Relaxed surfaces of Hf5ZrN3 (C2/m)

Miller indices refer to the conventional cell with roughly a = 10.0 Å, b = 7.6 Å, c = 8.3 Å, beta = 116.2°. A slab's termination, or an adsorbate's site, needn't be the most stable one. Unless it was free, the lattice is the bulk crystal's, which may come from another functional.

A (31-1) slab (40 Hf, 24 N and 8 Zr atoms), relaxed in r2SCAN with the first 29 atoms held:
72
Lattice="8.4261 0 0 2.5673 10.8688 0 0 0 27.0889" pbc="T T F"
Hf 6.058 4.231 11.464
N 2.528 0.374 11.554
Hf 4.476 1.489 11.604
Hf 3.137 10.146 11.553
Hf 9.979 7.407 11.698
N 8.029 8.438 12.086
Hf 6.079 9.469 12.474
Hf 9.014 4.518 12.568
N 2.536 5.633 12.618
Hf 4.494 6.73 12.619
Hf 7.432 1.776 12.708
N 5.486 2.815 13.104
Hf 3.542 3.853 13.5
N 0 0 13.608
Zr 1.961 1.107 13.627
Zr 9.032 9.761 13.589
Hf 7.451 7.016 13.717
N 5.508 8.054 14.112
Hf 3.562 9.092 14.509
Hf 6.499 4.139 14.597
N 8.457 5.236 14.599
Hf 1.979 6.351 14.649
Hf 4.915 1.4 14.743
N 2.965 2.431 15.131
Hf 1.015 3.462 15.519
Hf 6.517 9.38 15.613
Hf 7.856 0.723 15.664
N 8.465 10.495 15.662
Hf 4.935 6.638 15.753
N 7.618 1.005 7.631
Zr 0.873 2.273 7.643
Zr 8.321 10.851 7.559
Hf 6.371 8.19 7.74
N 4.623 9.15 8.178
N 7.629 6.378 8.467
Hf 2.78 10.218 8.518
Hf 5.77 5.301 8.619
Hf 9.373 7.634 8.621
Hf 3.903 2.556 8.733
N 2.034 3.543 8.975
N 5.049 0.802 9.473
Hf 8.593 4.627 9.483
Hf 5.674 10.574 9.503
Hf 6.992 1.943 9.556
Hf 4.105 7.783 9.737
N 2.13 8.819 10.047
Zr 3.076 4.882 10.477
Hf 8.61 9.894 10.481
N 5.062 5.976 10.56
Zr 7.04 7.144 10.621
Hf 1.487 2.12 10.682
N 7.996 3.211 11.087
N 2.998 7.695 16.194
Zr 3.919 3.743 16.605
Hf 9.532 8.797 16.582
N 5.93 4.892 16.653
Zr 7.912 5.957 16.712
Hf 2.41 0.982 16.86
N 8.859 2.01 17.22
Hf 6.834 3.082 17.508
Hf 5.29 0.311 17.607
Hf 4.191 8.948 17.629
N 6.006 10.011 17.724
Hf 2.408 6.319 17.772
N 8.978 7.348 18.065
Hf 1.47 3.422 18.497
Hf 7.238 8.3 18.526
Hf 5.258 5.58 18.588
Hf 8.128 0.665 18.719
N 3.341 4.56 18.786
N 6.234 1.602 19.053
Hf 4.51 2.74 19.393
